Relaxed structures from a DFT study of As on Ga's site at the I2 stacking fault on (0001) in GaN (P63mc)

They can include metastable forms and reference structures, such as a clean host or a free molecule. Learned potentials proposed many of the starting structures, and made any amorphous part.

A guest at one site (AsGa119N120), relaxed in r2SCAN:
240
Lattice="9.551 -5.5143 0 0 11.0286 0 -1.5918 -0.9191 25.9299" pbc="T T T"
Ga 7.96 2.758 -0.002
Ga 1.591 8.273 -0.003
N 4.773 -2.749 1.944
N 7.957 -2.75 1.944
N 0 0.006 1.947
N 3.182 0.003 1.945
N 6.364 0.009 1.943
N 1.594 2.765 1.944
N 4.778 2.765 1.944
N 7.96 2.765 1.949
N 0 5.525 1.939
N 3.187 5.524 1.943
N 6.369 5.517 1.945
N 1.591 8.279 1.949
Ga 6.363 -3.672 2.579
Ga 1.59 -0.911 2.592
Ga 4.775 -0.912 2.588
Ga 7.958 -0.906 2.577
Ga 0 1.846 2.583
Ga 3.188 1.842 2.579
Ga 6.368 1.847 2.589
Ga 1.593 4.608 2.577
Ga 4.776 4.602 2.588
Ga 7.961 4.603 2.592
Ga 0 7.359 2.591
Ga 3.183 7.361 2.589
N 6.356 -3.672 4.525
N 1.588 -0.905 4.547
N 4.774 -0.907 4.54
N 7.957 -0.895 4.522
N 3.195 1.843 4.525
N 0 1.857 4.532
N 6.37 1.854 4.54
N 1.594 4.619 4.522
N 4.777 4.608 4.541
N 7.964 4.609 4.547
N 0 7.364 4.543
N 3.181 7.368 4.54
Ga 7.943 -2.734 5.146
Ga 1.608 2.78 5.146
Ga 4.775 -2.745 5.18
Ga 0 0.025 5.187
Ga 3.182 0.012 5.182
Ga 6.367 0.015 5.18
Ga 4.776 2.769 5.18
Ga 7.961 2.769 5.184
Ga 0 5.522 5.18
Ga 3.184 5.529 5.18
Ga 6.369 5.526 5.182
Ga 1.59 8.283 5.184
N 4.773 -2.741 7.132
N 7.916 -2.719 7.069
N 3.172 0.009 7.143
N 6.36 0.022 7.129
N 1.635 2.795 7.069
N 4.778 2.773 7.132
N 7.965 2.773 7.142
N 0 5.521 7.132
N 3.191 5.537 7.129
N 6.379 5.524 7.143
N 1.586 8.288 7.142
N 0 0.048 7.153
Ga 0 1.949 7.707
Ga 6.373 -3.657 7.761
Ga 1.576 -0.903 7.768
Ga 4.774 -0.903 7.77
Ga 7.954 -0.908 7.783
Ga 3.178 1.858 7.761
Ga 6.364 1.854 7.774
Ga 1.597 4.606 7.783
Ga 4.777 4.611 7.77
Ga 7.975 4.611 7.768
Ga 0 7.353 7.777
Ga 3.187 7.368 7.774
N 0 2.408 9.494
N 6.384 -3.665 9.72
N 4.748 -0.903 9.726
N 7.891 -0.82 9.731
N 3.167 1.849 9.72
N 6.341 1.865 9.727
N 4.803 4.611 9.726
N 1.66 4.694 9.731
N 0 7.341 9.73
N 3.211 7.379 9.727
N 1.558 -0.974 9.764
N 7.993 4.54 9.764
Ga 7.955 -2.674 10.333
Ga 1.596 2.841 10.333
Ga 0 5.493 10.349
Ga 4.791 -2.74 10.363
As 0 0.031 10.402
Ga 3.171 0.017 10.37
Ga 6.323 0.039 10.374
Ga 7.956 2.696 10.386
Ga 4.76 2.774 10.363
Ga 6.38 5.532 10.37
Ga 3.228 5.554 10.374
Ga 1.595 8.21 10.386
N 4.78 -2.776 12.32
N 7.964 -2.786 12.306
N 3.177 -0.023 12.32
N 6.352 -0.021 12.331
N 1.588 2.728 12.306
N 4.771 2.738 12.32
N 7.952 2.71 12.335
N 0 5.483 12.317
N 3.199 5.493 12.331
N 6.374 5.491 12.32
N 1.599 8.224 12.335
N 0 -0.118 12.379
Ga 7.952 -4.617 12.965
Ga 3.186 -1.865 12.963
Ga 6.371 -1.863 12.96
Ga 1.599 0.897 12.966
Ga 4.77 0.901 12.969
Ga 7.954 0.872 12.97
Ga 0 3.647 12.956
Ga 6.365 3.649 12.963
Ga 3.18 3.652 12.96
Ga 1.597 6.386 12.97
Ga 4.781 6.415 12.969
Ga 0 9.088 13.01
N 7.963 -4.622 14.914
N 3.184 -1.862 14.916
N 6.369 -1.864 14.915
N 1.588 0.893 14.914
N 4.772 0.897 14.92
N 7.958 0.888 14.923
N 0 3.65 14.914
N 3.182 3.651 14.915
N 6.367 3.652 14.916
N 1.593 6.403 14.923
N 4.779 6.411 14.92
N 0 9.145 14.949
Ga 6.369 -3.699 15.562
Ga 1.592 -0.946 15.563
Ga 4.777 -0.943 15.559
Ga 7.959 -0.948 15.563
Ga 0 1.816 15.561
Ga 3.182 1.815 15.562
Ga 6.368 1.813 15.561
Ga 1.591 4.566 15.563
Ga 4.774 4.571 15.559
Ga 7.959 4.568 15.563
Ga 0 7.31 15.58
Ga 3.183 7.328 15.561
N 6.369 -3.696 17.512
N 1.592 -0.938 17.513
N 4.776 -0.939 17.51
N 7.959 -0.941 17.514
N 0 1.818 17.511
N 3.182 1.818 17.511
N 6.367 1.819 17.512
N 1.592 4.573 17.514
N 4.775 4.575 17.51
N 7.959 4.576 17.513
N 0 7.327 17.525
N 3.183 7.333 17.512
Ga 7.96 -4.615 18.154
Ga 3.184 -1.857 18.152
Ga 6.367 -1.858 18.153
Ga 1.591 0.9 18.154
Ga 4.775 0.9 18.151
Ga 7.957 0.897 18.157
Ga 0 3.656 18.154
Ga 3.184 3.656 18.153
Ga 6.367 3.657 18.152
Ga 1.594 6.411 18.157
Ga 4.776 6.414 18.151
Ga 0 9.17 18.152
N 7.959 -4.608 20.103
N 3.184 -1.852 20.103
N 6.367 -1.852 20.103
N 1.592 0.906 20.103
N 4.775 0.906 20.101
N 7.958 0.905 20.106
N 0 3.663 20.104
N 3.184 3.663 20.103
N 6.367 3.663 20.102
N 1.593 6.419 20.106
N 4.776 6.42 20.102
N 0 9.177 20.102
Ga 6.367 -3.689 20.744
Ga 1.592 -0.932 20.743
Ga 4.775 -0.932 20.743
Ga 7.959 -0.933 20.745
Ga 0 1.825 20.745
Ga 3.184 1.825 20.743
Ga 6.366 1.826 20.744
Ga 1.592 4.582 20.745
Ga 4.776 4.583 20.743
Ga 7.959 4.582 20.743
Ga 0 7.339 20.743
Ga 3.185 7.34 20.744
N 6.367 -3.683 22.694
N 1.591 -0.926 22.693
N 4.775 -0.925 22.693
N 7.959 -0.926 22.695
N 0 1.831 22.694
N 3.184 1.831 22.693
N 6.367 1.832 22.693
N 1.592 4.589 22.694
N 4.776 4.589 22.693
N 7.959 4.589 22.693
N 0 7.346 22.693
N 3.184 7.346 22.694
Ga 7.959 -4.602 23.335
Ga 3.184 -1.844 23.333
Ga 6.367 -1.844 23.334
Ga 1.592 0.913 23.334
Ga 4.776 0.913 23.334
Ga 7.959 0.914 23.334
Ga 0 3.67 23.334
Ga 3.184 3.67 23.334
Ga 6.368 3.67 23.334
Ga 1.591 6.428 23.334
Ga 4.775 6.427 23.335
Ga 0 9.184 23.334
N 7.959 -4.596 25.285
N 3.183 -1.838 25.283
N 6.366 -1.837 25.284
N 1.593 0.918 25.285
N 4.777 0.92 25.284
N 7.959 0.921 25.284
N 0.001 3.677 25.284
N 3.184 3.676 25.283
N 6.368 3.676 25.284
N 1.591 6.435 25.284
N 4.775 6.433 25.285
N -0.001 9.19 25.284
Ga 3.182 -3.675 25.924
Ga 6.367 -3.675 25.924
Ga -1.592 -0.919 25.926
Ga 1.591 -0.92 25.925
Ga 4.774 -0.917 25.924
Ga 0.001 1.839 25.924
Ga 3.185 1.839 25.924
Ga -1.592 4.598 25.921
Ga 1.594 4.597 25.924
Ga 4.776 4.594 25.925

A guest at one site (AsGa119N120), relaxed in r2SCAN:
240
Lattice="9.551 -5.5143 0 0 11.0286 0 -1.5918 -0.9191 25.9299" pbc="T T T"
Ga 4.78 -2.754 0
Ga 7.965 -2.754 -0.001
Ga 0.006 0.003 0
Ga 3.189 0.003 -0.002
Ga 6.372 0.003 -0.002
Ga 1.597 2.759 -0.002
Ga 7.965 2.759 -0.002
Ga 0.006 5.516 0
Ga 3.189 5.517 -0.002
Ga 6.372 5.517 -0.002
Ga 1.598 8.275 -0.001
N 4.775 -2.757 1.949
N 7.96 -2.757 1.949
N 0.001 0 1.95
N 3.184 0 1.949
N 6.368 -0.001 1.948
N 1.592 2.757 1.949
N 4.776 2.757 1.947
N 7.959 2.757 1.948
N 0 5.514 1.949
N 3.183 5.514 1.948
N 6.367 5.514 1.948
N 1.592 8.272 1.949
Ga 6.367 -3.676 2.587
Ga 1.592 -0.919 2.589
Ga 4.775 -0.919 2.588
Ga 7.959 -0.919 2.588
Ga 0 1.838 2.589
Ga 3.184 1.838 2.588
Ga 6.367 1.837 2.587
Ga 1.592 4.595 2.588
Ga 4.775 4.595 2.587
Ga 7.959 4.595 2.587
Ga 0 7.352 2.587
Ga 3.184 7.352 2.588
N 6.362 -3.678 4.537
N 1.587 -0.923 4.539
N 4.77 -0.923 4.538
N 7.954 -0.922 4.538
N -0.005 1.835 4.539
N 3.178 1.835 4.538
N 6.361 1.834 4.537
N 1.586 4.592 4.538
N 4.769 4.592 4.537
N 7.953 4.591 4.538
N -0.004 7.348 4.537
N 3.179 7.349 4.538
Ga 4.77 -2.761 5.179
Ga 7.953 -2.76 5.177
Ga -0.006 -0.004 5.177
Ga 3.179 -0.003 5.177
Ga 6.362 -0.004 5.178
Ga 1.587 2.754 5.177
Ga 4.77 2.754 5.177
Ga 7.953 2.751 5.174
Ga -0.006 5.511 5.179
Ga 3.177 5.511 5.178
Ga 6.36 5.512 5.174
Ga 1.586 8.267 5.177
N 4.765 -2.764 7.129
N 7.947 -2.763 7.127
N -0.012 -0.007 7.127
N 3.174 -0.006 7.127
N 6.357 -0.008 7.129
N 7.948 2.745 7.122
N 1.582 2.752 7.127
N 4.765 2.751 7.127
N -0.011 5.508 7.129
N 3.172 5.509 7.129
N 6.352 5.51 7.122
N 1.581 8.263 7.127
Ga 6.357 -3.683 7.77
Ga 1.582 -0.927 7.763
Ga 4.765 -0.926 7.768
Ga 7.949 -0.926 7.77
Ga -0.012 1.833 7.763
Ga 3.173 1.831 7.767
Ga 6.356 1.83 7.766
Ga 1.58 4.589 7.768
Ga 4.763 4.589 7.766
Ga 7.94 4.584 7.753
Ga -0.011 7.346 7.77
Ga 3.173 7.346 7.77
N 6.354 -3.685 9.722
N 1.577 -0.929 9.712
N 4.761 -0.929 9.719
N 7.946 -0.928 9.723
N -0.016 1.83 9.712
N 3.169 1.829 9.718
N 6.35 1.825 9.717
N 1.576 4.587 9.719
N 4.756 4.587 9.717
N 7.924 4.575 9.695
N -0.014 7.344 9.722
N 3.169 7.345 9.723
Ga -0.036 -0.021 10.318
Ga 4.762 -2.766 10.362
Ga 7.947 -2.768 10.362
Ga 3.168 -0.01 10.354
Ga 6.353 -0.012 10.357
Ga 1.575 2.748 10.354
Ga 4.761 2.749 10.35
Ga 7.94 2.746 10.355
Ga -0.014 5.506 10.362
Ga 3.167 5.507 10.357
Ga 6.348 5.503 10.355
Ga 1.577 8.266 10.362
N -0.068 -0.04 12.242
N 4.76 -2.764 12.317
N 7.947 -2.767 12.318
N 3.165 -0.005 12.31
N 6.35 -0.012 12.313
N 1.578 2.743 12.31
N 4.763 2.749 12.308
N 7.934 2.737 12.308
N -0.013 5.503 12.317
N 3.165 5.505 12.313
N 6.338 5.502 12.308
N 1.577 8.265 12.318
Ga 1.518 0.876 12.897
Ga 4.76 0.915 12.933
Ga 3.173 3.665 12.933
Ga 7.935 -4.614 12.95
Ga 3.168 -1.841 12.959
Ga 6.354 -1.848 12.958
Ga 7.944 0.906 12.956
Ga -0.01 3.664 12.959
Ga 6.354 3.668 12.955
Ga 1.577 6.426 12.958
Ga 4.757 6.427 12.956
Ga -0.028 9.179 12.95
N 1.266 0.731 14.749
N 7.878 -4.6 14.905
N 3.175 -1.83 14.917
N 6.355 -1.829 14.915
N 4.833 0.944 14.913
N 7.963 0.893 14.911
N 0.003 3.664 14.917
N 3.234 3.713 14.913
N 6.369 3.677 14.912
N 1.594 6.418 14.915
N 4.755 6.449 14.911
N -0.044 9.122 14.905
Ga 1.536 -0.957 15.528
Ga -0.06 1.808 15.528
Ga 7.963 4.597 15.546
Ga 6.336 -3.665 15.558
Ga 4.77 -0.919 15.567
Ga 7.958 -0.932 15.56
As 3.164 1.827 15.576
Ga 6.418 1.855 15.571
Ga 1.589 4.59 15.567
Ga 4.816 4.63 15.571
Ga -0.006 7.319 15.558
Ga 3.173 7.357 15.56
N 6.38 -3.662 17.513
N 1.606 -0.904 17.494
N 4.791 -0.902 17.517
N 7.976 -0.915 17.513
N 0.02 1.842 17.494
N 6.4 1.848 17.52
N 1.615 4.599 17.517
N 4.801 4.618 17.52
N 7.975 4.604 17.505
N 0.019 7.356 17.513
N 3.196 7.365 17.513
N 3.261 1.882 17.643
Ga 7.976 -4.587 18.145
Ga 3.192 -1.823 18.149
Ga 0.018 3.675 18.148
Ga 0.016 9.2 18.145
Ga 6.384 -1.83 18.156
Ga 1.61 0.929 18.152
Ga 4.836 0.921 18.198
Ga 7.987 0.922 18.161
Ga 3.215 3.727 18.198
Ga 6.389 3.688 18.161
Ga 1.607 6.443 18.156
Ga 4.792 6.455 18.161
N 7.975 -4.587 20.1
N 3.198 -1.828 20.103
N 6.383 -1.83 20.107
N 1.607 0.928 20.104
N 4.807 0.92 20.138
N 7.978 0.926 20.11
N 0.016 3.683 20.103
N 3.201 3.703 20.138
N 6.383 3.685 20.111
N 1.607 6.442 20.107
N 4.791 6.446 20.11
N 0.016 9.199 20.1
Ga 6.385 -3.668 20.746
Ga 1.606 -0.911 20.745
Ga 7.975 -0.913 20.747
Ga 0.015 1.846 20.745
Ga 3.203 1.849 20.74
Ga 7.977 4.605 20.745
Ga 0.017 7.363 20.746
Ga 3.197 7.363 20.747
Ga 4.791 -0.919 20.758
Ga 6.393 1.848 20.762
Ga 1.6 4.608 20.758
Ga 4.797 4.611 20.762
N 6.38 -3.67 22.697
N 1.603 -0.913 22.696
N 4.786 -0.917 22.705
N 7.97 -0.914 22.698
N 0.011 1.844 22.696
N 3.195 1.844 22.695
N 6.382 1.846 22.708
N 1.599 4.603 22.705
N 4.79 4.604 22.708
N 7.972 4.602 22.696
N 0.012 7.36 22.697
N 3.194 7.359 22.698
Ga 7.971 -4.59 23.338
Ga 3.192 -1.833 23.34
Ga 6.379 -1.833 23.34
Ga 1.603 0.925 23.335
Ga 4.786 0.925 23.337
Ga 7.973 0.924 23.341
Ga 0.009 3.681 23.34
Ga 3.194 3.682 23.337
Ga 6.381 3.684 23.344
Ga 1.602 6.441 23.34
Ga 4.787 6.442 23.341
Ga 0.011 9.197 23.338
N 7.965 -4.592 25.288
N 3.188 -1.835 25.29
N 6.374 -1.835 25.29
N 1.598 0.922 25.287
N 4.781 0.922 25.288
N 7.966 0.921 25.29
N 0.005 3.678 25.29
N 3.189 3.679 25.288
N 6.374 3.68 25.292
N 1.598 6.437 25.29
N 4.781 6.438 25.29
N 0.006 9.194 25.288
Ga 3.189 1.841 25.927

A guest at one site (AsGa119N120), relaxed in r2SCAN:
240
Lattice="9.551 -5.5143 0 0 11.0286 0 -1.5918 -0.9191 25.9299" pbc="T T T"
Ga 4.775 -2.756 0.007
Ga 7.958 -2.756 0.005
Ga -0.001 0 0.007
Ga 0 5.515 0.007
Ga 1.591 8.272 0.005
N 3.182 0.002 1.948
N 6.367 0.002 1.947
N 1.592 2.757 1.948
N 4.775 2.758 1.943
N 7.957 2.757 1.947
N 3.184 5.515 1.947
N 6.365 5.515 1.947
N 4.775 -2.757 1.957
N 7.959 -2.756 1.956
N -0.001 0.001 1.957
N -0.001 5.515 1.957
N 1.591 8.272 1.956
Ga 6.367 -3.678 2.584
Ga 1.593 -0.917 2.585
Ga 4.775 -0.916 2.581
Ga 7.957 -0.917 2.585
Ga 0.001 1.84 2.585
Ga 3.184 1.84 2.58
Ga 6.365 1.84 2.58
Ga 1.593 4.595 2.581
Ga 4.775 4.595 2.58
Ga 7.956 4.595 2.581
Ga -0.003 7.354 2.584
Ga 3.183 7.351 2.585
N 6.367 -3.676 4.537
N 1.591 -0.918 4.538
N 4.775 -0.918 4.536
N 7.958 -0.918 4.537
N -0.001 1.839 4.538
N 3.183 1.839 4.535
N 6.367 1.839 4.535
N 1.592 4.596 4.536
N 4.775 4.596 4.535
N 7.957 4.595 4.535
N -0.001 7.354 4.537
N 3.183 7.353 4.537
Ga 4.775 -2.757 5.168
Ga 7.958 -2.756 5.169
Ga -0.002 0 5.167
Ga 3.183 0.001 5.168
Ga 6.367 0.001 5.168
Ga 1.591 2.758 5.168
Ga 4.776 2.758 5.167
Ga 7.958 2.758 5.168
Ga -0.001 5.516 5.168
Ga 3.183 5.515 5.168
Ga 6.367 5.515 5.168
Ga 1.591 8.271 5.169
N 4.776 -2.758 7.122
N 7.957 -2.757 7.122
N -0.003 -0.001 7.122
N 3.183 -0.001 7.122
N 6.369 0 7.122
N 1.59 2.759 7.122
N 4.777 2.759 7.121
N 7.96 2.758 7.122
N -0.001 5.517 7.122
N 3.183 5.517 7.122
N 6.367 5.516 7.122
N 1.59 8.271 7.122
Ga 3.183 1.839 7.748
Ga 6.366 -3.675 7.759
Ga 1.589 -0.92 7.751
Ga 4.777 -0.92 7.752
Ga 7.961 -0.92 7.755
Ga -0.004 1.838 7.751
Ga 6.369 1.838 7.752
Ga 1.591 4.599 7.752
Ga 4.775 4.599 7.752
Ga 7.956 4.595 7.756
Ga -0.001 7.353 7.759
Ga 3.183 7.356 7.755
N 6.367 -3.675 9.715
N 1.586 -0.921 9.705
N 4.78 -0.921 9.705
N 7.965 -0.922 9.71
N -0.006 1.836 9.705
N 3.183 1.839 9.701
N 6.371 1.836 9.705
N 1.591 4.602 9.705
N 4.775 4.602 9.705
N 7.952 4.592 9.71
N -0.001 7.353 9.715
N 3.183 7.361 9.71
Ga 4.776 -2.756 10.349
Ga 7.959 -2.758 10.348
Ga -0.008 -0.004 10.334
Ga 3.183 -0.005 10.319
Ga 6.374 -0.004 10.334
Ga 1.586 2.761 10.319
Ga 4.78 2.761 10.319
Ga 7.958 2.756 10.349
Ga 0.001 5.516 10.349
Ga 3.183 5.524 10.334
Ga 6.365 5.516 10.349
Ga 1.59 8.273 10.348
N 4.775 -2.756 12.307
N 7.959 -2.757 12.307
N -0.009 -0.004 12.29
N 3.183 -0.008 12.273
N 6.375 -0.004 12.29
N 1.584 2.762 12.273
N 4.782 2.762 12.273
N 7.958 2.757 12.307
N 0 5.515 12.307
N 3.183 5.525 12.29
N 6.366 5.515 12.307
N 1.591 8.273 12.307
Ga 7.959 -4.595 12.946
Ga 3.183 -1.838 12.942
Ga 6.367 -1.837 12.946
Ga 1.59 0.919 12.869
Ga 4.776 0.919 12.869
Ga 7.958 0.92 12.946
Ga -0.001 3.677 12.942
Ga 3.183 3.679 12.869
Ga 6.367 3.677 12.942
Ga 1.591 6.434 12.946
Ga 4.774 6.434 12.946
Ga -0.001 9.192 12.946
N 1.627 0.94 14.821
N 4.739 0.94 14.821
N 3.183 3.636 14.82
N 7.97 -4.594 14.903
N 3.183 -1.833 14.9
N 6.36 -1.827 14.903
N 7.947 0.92 14.903
N 0.003 3.675 14.9
N 6.363 3.675 14.9
N 1.597 6.424 14.903
N 4.769 6.424 14.903
N 0.006 9.201 14.903
Ga 6.367 -3.675 15.554
Ga 1.598 -0.92 15.56
Ga 4.768 -0.92 15.56
Ga 7.959 -0.919 15.561
Ga 0.001 1.846 15.56
As 3.183 1.839 15.573
Ga 6.365 1.846 15.56
Ga 1.586 4.591 15.56
Ga 4.78 4.591 15.56
Ga 7.958 4.596 15.561
Ga -0.001 7.353 15.554
Ga 3.183 7.354 15.561
N 6.367 -3.675 17.498
N 1.589 -0.906 17.501
N 4.777 -0.906 17.501
N 7.966 -0.923 17.506
N 0.009 1.831 17.501
N 6.357 1.831 17.501
N 1.603 4.591 17.501
N 4.763 4.591 17.501
N 7.951 4.592 17.506
N -0.001 7.353 17.498
N 3.183 7.362 17.506
Ga 7.957 -4.595 18.156
Ga 3.183 -1.824 18.164
Ga 6.368 -1.838 18.156
Ga 7.96 0.919 18.156
Ga 0.011 3.67 18.164
Ga 6.355 3.67 18.164
Ga 1.591 6.436 18.156
Ga 4.775 6.436 18.156
Ga -0.002 9.19 18.156
Ga 1.562 0.903 18.257
Ga 4.803 0.903 18.257
N 3.183 1.839 18.274
Ga 3.183 3.71 18.257
N 7.943 -4.597 20.101
N 3.183 -1.833 20.111
N 6.376 -1.85 20.101
N 7.974 0.918 20.101
N 0.003 3.675 20.111
N 6.363 3.675 20.111
N 1.585 6.449 20.101
N 4.781 6.449 20.101
N -0.01 9.179 20.101
N 1.496 0.865 20.202
N 4.87 0.865 20.202
N 3.183 3.786 20.202
Ga 3.183 1.839 20.555
Ga 7.958 -0.918 20.748
Ga 7.958 4.596 20.748
Ga 3.183 7.353 20.748
Ga 6.367 -3.675 20.752
Ga 1.576 -0.944 20.788
Ga 4.79 -0.944 20.788
Ga -0.031 1.839 20.788
Ga 6.396 1.839 20.788
Ga 1.576 4.622 20.788
Ga 4.789 4.622 20.788
Ga -0.001 7.353 20.752
N 3.183 1.839 22.635
N 6.367 -3.675 22.704
N 1.591 -0.936 22.729
N 4.775 -0.936 22.729
N 7.954 -0.916 22.7
N -0.016 1.848 22.729
N 6.382 1.848 22.729
N 1.576 4.605 22.729
N 4.79 4.605 22.729
N 7.963 4.599 22.7
N 3.183 7.348 22.7
N -0.001 7.353 22.704
Ga 1.608 0.93 23.306
Ga 4.757 0.93 23.306
Ga 3.183 3.657 23.306
Ga 7.955 -4.596 23.351
Ga 3.183 -1.847 23.356
Ga 6.37 -1.84 23.351
Ga 7.962 0.918 23.351
Ga -0.009 3.682 23.356
Ga 6.375 3.682 23.355
Ga 1.591 6.438 23.351
Ga 4.775 6.438 23.351
Ga -0.004 9.189 23.351
N 7.955 -4.597 25.301
N 3.183 -1.841 25.304
N 6.371 -1.839 25.301
N 1.593 0.921 25.277
N 4.773 0.921 25.276
N 7.962 0.917 25.301
N -0.004 3.679 25.304
N 3.183 3.675 25.276
N 6.369 3.679 25.303
N 1.592 6.438 25.301
N 4.774 6.438 25.301
N -0.005 9.19 25.301
Ga 1.591 -0.913 25.921
Ga 4.775 -0.913 25.921
Ga 0.004 1.836 25.921
Ga 3.183 1.839 25.914
Ga 6.362 1.836 25.921
Ga 1.596 4.594 25.921
Ga 4.77 4.594 25.921
